Relaxed structures: Fm-3m AcH2(110) on F-43m GaSb(110)

1 cell of AcH2(110) on 1 of GaSb(110), with [1-10] along [1-10]; the film is strained by +3.5% and +3.5% in the plane and −1.8% along its normal. The learned potential PET-MAD placed the film on the substrate, for up to three pairs of terminations. DFT then relaxed up to 6 Å on each side of the interface, with the rest of the substrate held and the rest of the film rigid, and the same atoms of each slab alone.

The interface (6 Ac, 11 Ga, 12 H and 11 Sb atoms), relaxed in r2SCAN+rVV10:
40
Lattice="4.3202 0 0 0 6.1097 0 0 0 48" pbc="T T F"
Sb 2.155 1.736 7.389
Ga 4.313 0.458 8.169
Ga 2.165 3.026 9.726
Sb 0.003 4.568 9.854
Ga 0.003 0.015 11.997
Sb 2.163 1.552 11.961
Ga 2.16 3.055 14.143
Sb 0 4.582 14.143
Ga 0 0 16.303
Sb 2.16 1.527 16.303
Ga 2.16 3.055 18.463
Sb 0 4.582 18.463
Ga 0 0 20.623
Sb 2.16 1.527 20.623
Ga 2.16 3.055 22.784
Sb 0 4.582 22.784
Sb 2.161 1.512 24.906
Ga 0.001 6.1 24.975
Ga 2.162 3.095 26.997
Sb 0.002 4.598 27.188
Sb 2.163 1.396 28.998
Ga 0.003 6.034 29.514
Ac 0.003 3.194 30.769
H 2.163 4.421 30.755
Ac 2.163 0.065 32.452
H 2.166 2.698 32.469
H 0.004 1.387 32.65
H 0.003 4.697 32.739
H 2.163 4.567 34.569
H 2.162 1.482 34.654
Ac 0.001 3.007 34.653
Ac 2.164 6.058 36.63
H 4.318 1.433 36.668
H 0.003 4.572 36.668
H 2.162 1.519 38.704
Ac 0.004 3.005 38.715
H 2.155 4.488 38.703
H 0 1.319 40.639
H 0.004 4.691 40.648
Ac 2.164 6.061 40.578

The strained slab of Fm-3m AcH2(110) alone (6 Ac and 12 H atoms), relaxed in r2SCAN+rVV10:
18
Lattice="4.3202 0 0 0 6.1097 0 0 0 23.04" pbc="T T F"
H 2.166 1.633 6.489
H 2.166 4.356 6.491
Ac 0.006 2.995 6.599
H 0.006 1.424 8.445
H 0.006 4.564 8.447
Ac 2.166 6.049 8.41
H 2.167 1.494 10.495
Ac 0.006 2.992 10.512
H 2.167 4.491 10.494
H 0.002 1.421 12.538
H 0.007 4.56 12.538
Ac 2.168 6.046 12.5
H 2.167 1.507 14.574
Ac 0.008 2.992 14.585
H 2.159 4.476 14.573
Ac 2.169 6.049 16.448
H 0.005 1.307 16.509
H 0.008 4.679 16.517
